Relaxed structures from a DFT study of one HF molecule on free-standing graphene with a six-atom hole (one ring) whose 6 rim atoms are replaced by N

They can include metastable forms, forms that only their symmetry keeps from distorting, and reference structures, such as a clean host or a free molecule. Many lattices were held, and may come from another functional. Learned potentials proposed many of the starting structures, and made any amorphous part.

A sheet (60 C, 1 F, 1 H and 6 N atoms), relaxed in r2SCAN+rVV10:
68
Lattice="14.7365 0 0 -7.3683 12.7622 0 0 0 14" pbc="T T F"
C 3.616 0.744 6.001
C 6.13 0.707 6.017
C 8.602 0.707 6.026
C 11.115 0.744 6.032
N 2.457 1.42 5.992
C 4.885 1.412 6.013
C 7.366 1.411 6.024
C 9.846 1.412 6.031
N 12.276 1.417 6.021
N -0.001 2.838 5.999
C 2.451 2.761 6.001
C 4.897 2.828 6.017
C 7.367 2.837 6.027
C 9.837 2.828 6.031
C 12.284 2.759 6.021
C -1.166 3.503 6.013
C 1.163 3.504 6.004
C 3.665 3.526 6.013
C 6.137 3.544 6.024
C 8.597 3.544 6.03
C 11.069 3.525 6.028
C -1.223 4.938 6.019
C 1.219 4.938 6.013
C 3.677 4.956 6.017
C 6.14 4.962 6.027
C 8.594 4.962 6.03
C 11.057 4.956 6.028
C -2.455 5.663 6.024
C -0.002 5.655 6.016
C 2.452 5.664 6.016
C 4.904 5.675 6.024
C 7.367 5.674 6.03
C 9.829 5.675 6.03
C -2.464 7.086 6.023
C -0.002 7.088 6.018
C 2.461 7.087 6.017
C 4.913 7.097 6.025
C 7.367 7.106 6.03
C 9.82 7.099 6.028
C -3.692 7.805 6.024
C -1.229 7.8 6.02
C 1.226 7.8 6.017
C 3.689 7.805 6.019
C 6.145 7.822 6.03
C 8.587 7.825 6.028
C -3.704 9.236 6.018
C -1.232 9.218 6.018
C 1.228 9.218 6.017
C 3.7 9.235 6.02
C 6.201 9.255 6.031
C 8.531 9.259 6.02
C -2.472 9.935 6.016
C -0.002 9.925 6.017
C 2.469 9.934 6.019
N 7.364 9.923 6.019
C -4.918 10.002 6.012
C 4.915 9.996 6.033
N -4.912 11.343 5.999
C -2.483 11.35 6.012
C -0.002 11.351 6.017
C 2.479 11.351 6.02
C -3.753 12.019 6.003
C 3.745 12.022 6.034
C -1.238 12.055 6.016
C 1.235 12.056 6.019
N 4.906 11.341 6.052
H 6.257 12.114 7.113
F 6.536 12.267 8.008

A sheet (60 C, 1 F, 1 H and 6 N atoms), relaxed in r2SCAN+rVV10:
68
Lattice="14.7365 0 0 -7.3683 12.7622 0 0 0 14" pbc="T T F"
F 6.504 12.29 5.985
H 6.247 12.132 6.887
C 3.616 0.745 8.006
C 6.13 0.708 7.99
C 8.603 0.708 7.981
C 11.115 0.745 7.974
N 2.458 1.421 8.015
C 4.886 1.413 7.995
C 7.366 1.413 7.984
C 9.846 1.413 7.975
N 12.275 1.419 7.985
N -0.001 2.84 8.006
C 2.451 2.762 8.006
C 4.897 2.829 7.992
C 7.367 2.839 7.981
C 9.837 2.829 7.976
C 12.284 2.761 7.985
C -1.166 3.505 7.994
C 1.164 3.505 8.003
C 3.665 3.528 7.995
C 6.137 3.545 7.984
C 8.597 3.546 7.978
C 11.07 3.527 7.978
C -1.222 4.939 7.988
C 1.22 4.939 7.995
C 3.677 4.958 7.991
C 6.14 4.964 7.982
C 8.594 4.964 7.978
C 11.057 4.958 7.98
C -2.455 5.665 7.984
C -0.001 5.657 7.991
C 2.452 5.665 7.993
C 4.905 5.676 7.985
C 7.367 5.675 7.979
C 9.829 5.677 7.979
C -2.464 7.088 7.985
C -0.001 7.089 7.991
C 2.461 7.088 7.992
C 4.913 7.099 7.983
C 7.367 7.108 7.979
C 9.82 7.1 7.981
C -3.692 7.807 7.985
C -1.228 7.801 7.989
C 1.226 7.801 7.992
C 3.689 7.806 7.989
C 6.145 7.823 7.979
C 8.587 7.826 7.981
C -3.704 9.237 7.99
C -1.231 9.22 7.991
C 1.229 9.22 7.991
C 3.701 9.237 7.988
C 6.201 9.256 7.977
C 8.531 9.261 7.988
C -2.472 9.936 7.993
C -0.001 9.927 7.992
C 2.469 9.936 7.989
N 7.364 9.924 7.988
C -4.918 10.004 7.997
C 4.916 9.997 7.974
N -4.911 11.345 8.009
N 4.906 11.343 7.954
C -2.482 11.352 7.996
C -0.001 11.353 7.991
C 2.48 11.352 7.987
C -3.752 12.021 8.005
C 3.745 12.024 7.973
C -1.238 12.057 7.992
C 1.235 12.057 7.988
